Relaxed structures: LaNi4Co

In LaNi4Co, every Co atom was replaced by Al or Si. Each began in the structure of LaNi4Co, and the atoms and the lattice relaxed within its symmetry.

LaNi4Co (Cmmm), spin-polarized, relaxed in r2SCAN (VASP):
{"group": "Cmmm", "cell": {"a": 5.106, "b": 8.415, "c": 3.96}, "sites": [["Co", "2c", 0, 0.5, 0.5], ["La", "2a", 0, 0, 0], ["Ni", "4f", 0.25, 0.25, 0.5], ["Ni", "4i", 0, 0.3408, 0]]}

LaNi4Al (Cmmm), relaxed in r2SCAN (VASP):
{"group": "Cmmm", "cell": {"a": 5.158, "b": 8.45, "c": 4.026}, "sites": [["Al", "2c", 0, 0.5, 0.5], ["La", "2a", 0, 0, 0], ["Ni", "4f", 0.25, 0.25, 0.5], ["Ni", "4i", 0, 0.3311, 0]]}

LaNi4Al (Cmmm), relaxed in PBEsol (VASP):
{"group": "Cmmm", "cell": {"a": 5.099, "b": 8.424, "c": 4.007}, "sites": [["Al", "2c", 0, 0.5, 0.5], ["La", "2a", 0, 0, 0], ["Ni", "4f", 0.25, 0.25, 0.5], ["Ni", "4i", 0, 0.3296, 0]]}

LaNi4Si (Cmmm), relaxed in r2SCAN (VASP):
{"group": "Cmmm", "cell": {"a": 5.213, "b": 8.206, "c": 3.96}, "sites": [["La", "2a", 0, 0, 0], ["Ni", "4f", 0.25, 0.25, 0.5], ["Ni", "4i", 0, 0.3422, 0], ["Si", "2c", 0, 0.5, 0.5]]}

LaNi4Si (Cmmm), held on the lattice of LaNi4Co, relaxed in r2SCAN (VASP):
{"group": "Cmmm", "cell": {"a": 5.106, "b": 8.415, "c": 3.96}, "sites": [["La", "2a", 0, 0, 0], ["Ni", "4f", 0.25, 0.25, 0.5], ["Ni", "4i", 0, 0.3431, 0], ["Si", "2c", 0, 0.5, 0.5]]}

LaNi4Si (Cmmm), held on the lattice of LaNi4Co, relaxed in PBEsol (VASP):
{"group": "Cmmm", "cell": {"a": 4.99, "b": 8.419, "c": 3.918}, "sites": [["La", "2a", 0, 0, 0], ["Ni", "4f", 0.25, 0.25, 0.5], ["Ni", "4i", 0, 0.3416, 0], ["Si", "2c", 0, 0.5, 0.5]]}
